Relaxed structures: Fm-3m Co2MnSi(211) on P21/c La2SiO5(10-1)

2 cells of Co2MnSi(211) on 1 of La2SiO5(10-1), with [01-1] along [010]; the film is strained by +0.3% and −4.8% in the plane and +2.5% along its normal. The learned potential PET-MAD placed the film on the substrate, for up to three pairs of terminations. DFT then relaxed up to 6 Å on each side of the interface, with the rest of the substrate held and the rest of the film rigid, and the same atoms of each slab alone.

The strained slab of Fm-3m Co2MnSi(211) alone (44 Co, 22 Mn and 22 Si atoms), relaxed in r2SCAN+rVV10:
88
Lattice="7.5015 0 0 0 9.6815 0 0 0 25.6" pbc="T T F"
Mn 0.346 8.424 6.912
Mn 4.096 8.424 6.912
Co 0.346 1.226 6.996
Co 4.096 1.226 6.996
Co 0.346 5.94 7.08
Co 4.096 5.94 7.08
Si 0.346 3.562 7.151
Si 4.096 3.562 7.151
Mn 2.221 2.086 8.104
Mn 5.972 2.086 8.104
Co 2.221 4.543 8.085
Co 5.972 4.543 8.085
Si 2.221 6.925 8.171
Si 5.972 6.925 8.171
Co 2.221 9.335 8.156
Co 5.972 9.335 8.156
Si 0.346 0.484 9.296
Si 4.096 0.484 9.296
Mn 0.346 5.328 9.347
Mn 4.096 5.328 9.347
Co 0.346 7.747 9.3
Co 4.096 7.747 9.3
Co 0.346 2.908 9.38
Co 4.096 2.908 9.38
Co 2.221 1.327 10.453
Co 5.972 1.327 10.453
Si 2.221 3.758 10.485
Si 5.972 3.758 10.485
Co 2.221 6.183 10.513
Co 5.972 6.183 10.513
Mn 2.221 8.596 10.472
Mn 5.972 8.596 10.472
Co 4.096 4.576 11.65
Si 0.346 7.01 11.647
Si 4.096 7.01 11.647
Mn 0.346 2.15 11.657
Mn 4.096 2.15 11.657
Co 0.346 4.576 11.65
Co 0.346 9.429 11.654
Co 4.096 9.429 11.654
Si 2.221 0.588 12.8
Si 5.972 0.588 12.8
Co 2.221 3.009 12.8
Co 5.972 3.009 12.8
Mn 2.221 5.429 12.8
Mn 5.972 5.429 12.8
Co 2.221 7.849 12.8
Co 5.972 7.849 12.8
Co 0.346 1.395 13.966
Co 4.096 1.395 13.966
Si 0.346 3.815 13.966
Si 4.096 3.815 13.966
Co 0.346 6.236 13.966
Co 4.096 6.236 13.966
Mn 0.346 8.656 13.966
Mn 4.096 8.656 13.966
Mn 2.221 2.202 15.132
Mn 5.972 2.202 15.132
Co 2.221 4.622 15.132
Co 5.972 4.622 15.132
Si 2.221 7.043 15.132
Si 5.972 7.043 15.132
Co 2.221 9.463 15.132
Co 5.972 9.463 15.132
Si 0.346 0.588 16.298
Si 4.096 0.588 16.298
Co 0.346 3.009 16.298
Co 4.096 3.009 16.298
Mn 0.346 5.429 16.298
Mn 4.096 5.429 16.298
Co 0.346 7.849 16.298
Co 4.096 7.849 16.298
Co 2.221 1.395 17.463
Co 5.972 1.395 17.463
Si 2.221 3.815 17.463
Si 5.972 3.815 17.463
Co 2.221 6.236 17.463
Co 5.972 6.236 17.463
Mn 2.221 8.656 17.463
Mn 5.972 8.656 17.463
Mn 0.346 2.202 18.629
Mn 4.096 2.202 18.629
Co 0.346 4.622 18.629
Co 4.096 4.622 18.629
Si 0.346 7.043 18.629
Si 4.096 7.043 18.629
Co 0.346 9.463 18.629
Co 4.096 9.463 18.629
